Relaxed structures from a DFT study of a Si dangling bond (backed by three Si) near the interface of SiO2 on Si(001)

They can include metastable forms and reference structures, such as a clean host or a free molecule. Learned potentials proposed many of the starting structures, and made any amorphous part.

A periodic cell (H11O172Si332, charge -1), relaxed in HSE06:
515
Lattice="12.1738 12.1738 0 -12.1738 12.1738 0 -0.3008 0.1299 29.8115" pbc="T T T"
O 0.972 8.333 0.039
O 0.971 20.516 0.041
O 5.99 6.083 0.14
Si -2.799 11.264 0.14
Si 9.374 11.259 0.141
O 5.989 18.257 0.14
O -8.341 13.554 0.256
O 3.824 13.56 0.266
Si 2.463 8.967 0.431
Si -0.155 16.12 0.443
Si 2.465 21.126 0.426
O -1.742 10.109 0.518
O -1.73 22.298 0.529
Si -9.892 13.097 0.575
Si 2.256 13.141 0.595
Si 4.501 5.562 0.654
Si -4.702 6.63 0.705
Si -0.444 7.69 0.662
Si -5.041 10.575 0.662
Si 7.134 10.568 0.666
Si -6.86 14.092 0.727
Si 5.3 14.097 0.732
Si 4.495 17.735 0.655
Si -4.69 18.784 0.711
Si -0.432 19.83 0.675
Si -0.258 3.915 0.776
Si -2.605 3.302 0.935
Si -2.481 15.5 0.893
O -2.305 12.498 1.031
O 9.863 12.517 1.013
Si -9.838 10.981 1.711
Si 2.322 11.002 1.706
Si 3.529 7.349 1.839
Si 3.516 19.512 1.844
Si 1.072 14.7 1.923
Si -0.056 17.948 1.922
Si 1.129 2.436 1.977
Si -0.065 5.881 2.013
Si -4.963 8.599 1.963
Si 7.221 8.588 1.961
Si -1.256 9.443 1.955
Si -6.04 12.258 1.961
Si 6.121 12.253 1.954
Si -3.716 17.123 2.046
Si -1.251 21.598 1.952
Si -3.753 4.98 2.07
Si -7.334 15.917 2.085
Si 4.819 15.917 2.091
Si -2.489 13.61 2.224
Si 9.663 13.577 2.243
Si 0.528 10.422 3.192
Si -7.985 11.562 3.168
Si 4.177 11.561 3.167
Si 1.734 18.794 3.239
Si 0.527 22.585 3.189
Si 2.937 3.147 3.331
Si 1.778 6.648 3.278
Si -6.849 8.011 3.255
Si 5.336 8.012 3.258
Si 2.896 15.313 3.309
Si -1.917 5.563 3.413
Si -3.127 9.101 3.357
Si -4.337 12.878 3.448
Si -0.561 13.965 3.441
Si -5.501 16.466 3.414
Si 6.643 16.464 3.428
Si -1.885 17.744 3.375
Si -3.121 21.267 3.358
Si -0.583 1.779 3.465
Si 7.81 12.863 3.46
Si 1.132 20.704 4.544
Si 6.004 6.177 4.65
Si 1.134 8.553 4.56
Si -7.417 9.804 4.646
Si 4.758 9.806 4.643
Si -8.618 13.398 4.575
Si 3.544 13.406 4.562
Si -1.29 3.679 4.705
Si 2.374 4.921 4.736
Si -6.179 6.184 4.656
Si -3.725 10.973 4.686
Si 8.448 10.96 4.688
Si -0.051 12.122 4.732
Si -1.285 15.858 4.676
Si 2.367 17.095 4.718
Si -0.041 24.28 4.739
Si -2.515 7.351 4.782
Si -4.958 14.663 4.798
Si 7.207 14.661 4.803
Si -2.511 19.506 4.769
Si 4.213 5.533 6.047
Si -0.642 7.976 6.034
Si 2.938 9.159 5.986
Si -5.573 10.371 6.021
Si 6.598 10.37 6.025
Si -10.386 12.786 6.026
Si 1.782 12.786 6.02
Si -6.831 14.014 6.026
Si 5.328 14.01 6.024
Si 0.523 16.481 6.041
Si 4.198 17.705 6.041
Si -0.647 20.146 6.024
Si 2.929 21.324 5.977
Si -3.104 3.076 6.087
Si 0.528 4.308 6.054
Si -4.371 6.74 6.071
Si -1.906 11.559 6.059
Si 10.267 11.558 6.06
Si -3.091 15.256 6.073
Si -4.366 18.913 6.066
Si 1.147 2.457 7.372
Si -3.742 4.906 7.418
Si -0.069 6.137 7.397
Si 3.573 7.355 7.385
Si -4.967 8.563 7.418
Si 7.207 8.559 7.415
Si -1.293 9.759 7.428
Si -9.813 10.963 7.382
Si 2.36 10.972 7.384
Si -6.184 12.199 7.382
Si 5.986 12.2 7.382
Si -2.501 13.411 7.396
Si 9.672 13.405 7.403
Si 1.145 14.634 7.364
Si -7.392 15.852 7.385
Si 4.776 15.854 7.381
Si -3.738 17.078 7.412
Si -0.069 18.308 7.388
Si 3.57 19.527 7.383
Si -1.289 21.928 7.423
Si -0.677 1.861 8.744
Si 1.756 6.727 8.75
Si -8 11.575 8.746
Si 4.173 11.577 8.75
Si -4.346 12.817 8.731
Si 7.823 12.814 8.734
Si -0.676 14.036 8.739
Si -9.213 15.254 8.74
Si 2.956 15.254 8.737
Si -1.899 17.698 8.746
Si 1.753 18.9 8.746
Si -1.901 5.523 8.751
Si -6.784 7.939 8.77
Si 5.391 7.94 8.772
Si -3.129 9.145 8.777
Si 0.534 10.399 8.759
Si -5.567 16.448 8.756
Si 6.6 16.447 8.756
Si -3.128 21.319 8.773
Si 0.533 22.571 8.759
Si -1.276 3.694 10.105
Si 2.373 4.899 10.109
Si -2.537 7.305 10.135
Si 1.123 8.551 10.089
Si -7.388 9.768 10.113
Si 4.785 9.769 10.115
Si -3.737 11.001 10.096
Si 8.436 10.999 10.096
Si -12.248 12.23 10.114
Si -0.075 12.233 10.113
Si -8.612 13.42 10.089
Si 3.561 13.423 10.089
Si -4.94 14.634 10.11
Si 7.232 14.635 10.11
Si -1.275 15.868 10.101
Si 2.372 17.073 10.107
Si -6.185 18.266 10.129
Si 5.987 18.266 10.13
Si -2.535 19.478 10.131
Si 1.124 20.723 10.088
Si 2.947 9.14 11.437
Si -1.914 11.63 11.45
Si 10.258 11.629 11.45
Si -6.782 14.021 11.44
Si 5.391 14.022 11.441
Si 2.947 21.313 11.435
Si -3.112 3.104 11.46
Si 0.568 4.276 11.467
Si 4.171 5.495 11.514
Si -4.359 6.675 11.504
Si -0.695 7.928 11.452
Si -5.563 10.399 11.454
Si 6.61 10.399 11.455
Si -10.428 12.838 11.477
Si 1.745 12.839 11.476
Si -3.11 15.278 11.459
Si 0.567 16.45 11.466
Si 4.168 17.668 11.513
Si -4.357 18.85 11.502
Si -0.695 20.102 11.45
Si -0.035 6.102 12.8
Si 3.53 7.347 12.843
Si -4.987 8.55 12.774
Si 7.187 8.549 12.774
Si -1.342 9.77 12.757
Si -9.844 10.962 12.758
Si 2.33 10.963 12.758
Si -6.177 12.226 12.82
Si 5.996 12.226 12.819
Si -2.495 13.474 12.814
Si 9.678 13.473 12.814
Si -7.37 15.812 12.842
Si 4.804 15.813 12.843
Si -0.035 18.276 12.799
Si 3.53 19.521 12.842
Si -1.342 21.943 12.757
Si 1.185 2.485 12.886
Si -3.73 4.861 12.913
Si 1.184 14.659 12.886
Si -3.729 17.036 12.911
Si -6.802 7.98 14.149
Si 5.372 7.98 14.149
Si -3.186 9.201 14.103
Si 8.988 9.201 14.103
Si 0.499 10.324 14.079
Si -8.035 11.555 14.116
Si 4.139 11.556 14.116
Si 0.5 22.498 14.079
Si -0.68 1.903 14.203
Si -1.819 5.51 14.175
Si 1.735 6.695 14.237
Si -4.347 12.925 14.153
Si 7.827 12.925 14.153
Si -0.68 14.077 14.203
Si -1.819 17.684 14.174
Si 1.735 18.87 14.236
Si -9.125 15.187 14.281
Si 3.048 15.188 14.281
Si -5.599 16.397 14.271
Si 6.574 16.397 14.273
Si -2.457 7.405 15.414
Si -3.804 11.067 15.422
Si 8.37 11.067 15.422
Si -0.101 12.151 15.407
Si -2.457 19.579 15.414
Si -0.101 24.325 15.407
Si -6.199 6.166 15.475
Si 1.053 8.543 15.544
Si -7.402 9.786 15.527
Si 4.772 9.786 15.527
Si -6.2 18.34 15.475
Si 1.053 20.717 15.545
Si -1.252 3.713 15.628
Si 2.5 4.894 15.593
Si -8.585 13.272 15.615
Si 3.589 13.272 15.615
Si -1.252 15.887 15.628
Si 2.499 17.069 15.592
Si -5.031 14.565 15.741
Si 7.143 14.565 15.742
Si -4.232 6.597 16.633
Si -4.233 18.771 16.632
Si -1.892 11.43 16.708
Si 10.282 11.43 16.707
Si -9.339 9.351 16.802
Si 2.835 9.351 16.801
Si -5.736 10.927 16.754
Si 6.438 10.927 16.754
Si -10.399 12.271 16.794
Si 1.776 12.271 16.793
Si -3.291 3.56 16.875
Si 0.683 4.316 16.921
Si -0.923 8.455 16.866
Si -3.291 15.734 16.875
Si 0.682 16.491 16.921
Si -0.924 20.629 16.865
Si 4.306 5.574 17
Si -6.644 13.213 16.989
Si 5.53 13.213 16.989
Si 4.306 17.748 17
O -3.883 5.071 17.107
O -3.884 17.245 17.106
O -1.435 9.95 17.234
O -1.435 22.124 17.234
O -9.849 10.817 17.304
O 2.326 10.816 17.303
O 0.401 5.763 17.61
O 0.4 17.936 17.612
H -7.38 16.522 17.699
H 4.793 16.522 17.698
O -4.326 7.632 17.89
H -2.136 12.309 17.882
H 10.038 12.309 17.881
O -4.328 19.806 17.89
O 3.084 8.419 18.14
O -5.297 10.158 18.149
O 6.876 10.158 18.149
O 3.085 20.594 18.141
O 1.054 3.332 18.169
O -10.906 12.928 18.194
O 1.268 12.927 18.193
O 1.056 15.505 18.166
O -2.962 3.114 18.417
O -0.833 7.833 18.372
O -2.963 15.288 18.417
O -0.835 20.007 18.371
Si 4.152 7.298 18.641
Si 4.153 19.472 18.642
Si -0.473 6.34 18.834
Si -5.142 8.681 18.796
Si 7.03 8.681 18.796
Si -0.476 18.515 18.835
Si 1.585 2.082 19.036
O -1.811 5.465 18.982
O -6.627 8.069 18.951
O 5.545 8.069 18.951
Si 1.586 14.255 19.035
O -1.814 17.64 18.981
Si -7.572 13.498 19.203
Si 4.602 13.497 19.204
O -8.979 14.349 19.235
O 3.196 14.348 19.235
Si -2.513 4.148 19.589
Si -2.515 16.323 19.588
O -7.863 12.01 19.815
O 4.312 12.008 19.816
O 3.725 6.718 20.12
O 3.727 18.892 20.121
O 0.393 6.333 20.175
O -4.336 8.833 20.183
O 7.836 8.834 20.184
O -6.545 14.277 20.185
O 5.63 14.276 20.185
O 0.388 18.509 20.177
O 0.778 1.975 20.436
O -3.77 4.641 20.446
O 0.778 14.149 20.434
O -3.772 16.813 20.445
O -1.421 3.402 20.475
O -1.42 15.577 20.472
H -10.051 11.001 20.617
H 2.122 11.006 20.62
O -6.095 17.909 20.804
O 6.081 17.91 20.8
H 2.402 7.949 21.066
O -3.453 11.145 21.136
O 8.717 11.145 21.14
Si -8.719 11.39 21.073
Si 3.455 11.393 21.075
O -1.588 13.045 21.139
O 10.587 13.043 21.144
O -4.177 13.633 21.101
O 7.998 13.635 21.102
H 2.402 20.123 21.06
Si -0.643 2.194 21.175
Si -0.642 14.37 21.173
Si 4.705 6.359 21.383
Si 4.708 18.533 21.384
Si -4.907 4.921 21.53
Si -4.055 9.697 21.521
Si 8.116 9.696 21.523
Si -5.629 14.192 21.513
Si 6.545 14.192 21.515
Si -4.908 17.095 21.532
Si 0.529 6.959 21.653
O 1.703 8.06 21.716
O -7.968 10.109 21.707
O 4.201 10.11 21.712
Si -3.06 12.61 21.666
Si 9.112 12.61 21.668
Si 0.529 19.138 21.653
O 1.703 20.24 21.708
O -0.855 7.666 22.058
O -5.463 15.686 22.101
O 6.713 15.687 22.101
O -0.854 19.848 22.06
O -7.129 7.702 22.2
O 5.039 7.702 22.201
O -8.831 12.532 22.216
O 3.345 12.538 22.215
O 4.003 5.235 22.301
O -5.455 9.809 22.302
O 6.714 9.807 22.302
O 4.011 17.409 22.304
O -2.988 9.021 22.503
O -2.993 21.194 22.505
O 0.788 5.703 22.635
Si -6.939 9.256 22.599
Si 5.231 9.255 22.601
O -6.323 13.252 22.644
O 5.854 13.253 22.646
O 0.791 17.884 22.636
O -0.404 2.659 22.703
O -0.402 14.833 22.701
O -4.407 5.815 22.783
O -4.407 17.987 22.784
O -2.21 4.571 23.208
Si -1.795 8.236 23.223
Si -7.845 13.316 23.22
Si 4.331 13.318 23.224
O -8.279 14.864 23.173
O 3.901 14.866 23.18
O -2.21 16.743 23.207
Si -1.797 20.412 23.226
O -3.128 12.696 23.28
O 9.043 12.699 23.282
Si 3.876 4.24 23.57
Si 3.878 16.416 23.576
Si -1.171 3.513 23.843
Si -1.169 15.686 23.843
Si -3.225 5.641 23.873
Si -3.224 17.813 23.874
O -2.448 7.033 24.093
O -2.447 19.206 24.093
Si 1.08 5.319 24.166
O -0.912 9.148 24.231
O -7.172 9.421 24.198
O 5 9.418 24.2
Si 1.08 17.497 24.168
O -0.919 21.33 24.234
O 2.456 4.512 24.27
O 2.458 16.693 24.268
O -0.864 12.415 24.485
O 11.31 12.426 24.484
Si -2.314 13.106 24.606
Si 9.857 13.11 24.607
O -2.068 2.525 24.746
O -0.085 4.329 24.714
O -7.937 12.638 24.692
O 4.237 12.634 24.693
O -2.065 14.694 24.742
O -0.083 16.505 24.71
O -7.133 16.702 24.659
O 5.041 16.706 24.667
O 1.149 6.668 25.03
O -10.476 12 24.984
O 1.698 11.991 24.981
O 1.147 18.848 25.03
O 4.806 7.055 25.157
O 4.806 19.233 25.16
O -3.774 5.111 25.286
O -3.773 17.281 25.285
Si -6.738 8.512 25.473
Si 5.435 8.508 25.474
O -5.116 8.509 25.639
O 7.057 8.507 25.64
Si -11.949 12.158 25.633
Si 0.227 12.153 25.634
Si -0.999 9.37 25.843
Si -9.087 12.283 25.777
Si 3.084 12.281 25.778
Si -1.002 21.547 25.846
Si 4.948 5.612 25.859
O -3.099 12.623 25.908
O 9.077 12.629 25.913
Si 4.939 17.79 25.867
O -2.586 9.412 26.12
O -2.589 21.589 26.126
O -0.245 10.738 26.303
O -0.25 22.921 26.304
Si 1.126 7.372 26.481
O 2.26 8.523 26.517
Si 1.127 19.55 26.483
O 2.259 20.706 26.512
O 0.324 1.306 26.603
O -0.304 8.125 26.629
Si -4.1 9.275 26.65
O 0.323 13.473 26.602
O -0.302 20.307 26.63
Si 8.071 9.273 26.654
O -8.866 11.012 26.741
O 3.31 11.004 26.735
O -9.26 13.573 26.748
O 2.91 13.566 26.747
O -5.891 17.901 26.741
O 6.28 17.906 26.746
Si -4.422 5.078 26.76
O 3.681 5.222 26.76
O -4.701 10.767 26.835
O 7.469 10.768 26.829
Si -4.413 17.253 26.765
O 3.676 17.405 26.768
O -7.364 8.991 26.889
O 4.808 8.98 26.891
Si -3.875 12.108 27.208
Si 8.296 12.104 27.206
O -4.697 15.741 27.227
O 7.467 15.736 27.215
Si -8.859 9.488 27.272
Si 3.315 9.484 27.272
Si -10.606 14.099 27.487
Si 1.563 14.097 27.492
O 1.758 3.546 27.641
O 1.399 6.199 27.582
O 1.769 15.715 27.624
O 1.404 18.385 27.585
Si 2.492 5.002 27.82
O -3.451 5.894 27.772
O -4.866 13.229 27.783
O 7.302 13.226 27.78
Si 2.479 17.174 27.827
O -3.45 18.087 27.764
O -4.004 8.481 28.05
O -4.015 20.664 28.059
O -2.837 11.722 28.382
O 9.332 11.722 28.383
Si 7.298 14.7 28.436
Si -4.851 14.703 28.451
Si -3.435 7.161 28.815
Si -3.432 19.343 28.821
O -9.164 9.395 28.858
O 3.006 9.392 28.858
O -10.879 13.387 28.914
O 1.305 13.369 28.911
H -0.166 4.279 29.176
H -6.135 10.487 29.236
H 6.047 10.486 29.235
O 3.182 5.176 29.274
O -6.258 14.768 29.273
O 5.908 14.771 29.273
O 3.19 17.347 29.273
O -1.908 7.429 29.351
O -3.592 14.994 29.394
O 8.567 15.006 29.38
O -1.913 19.63 29.354
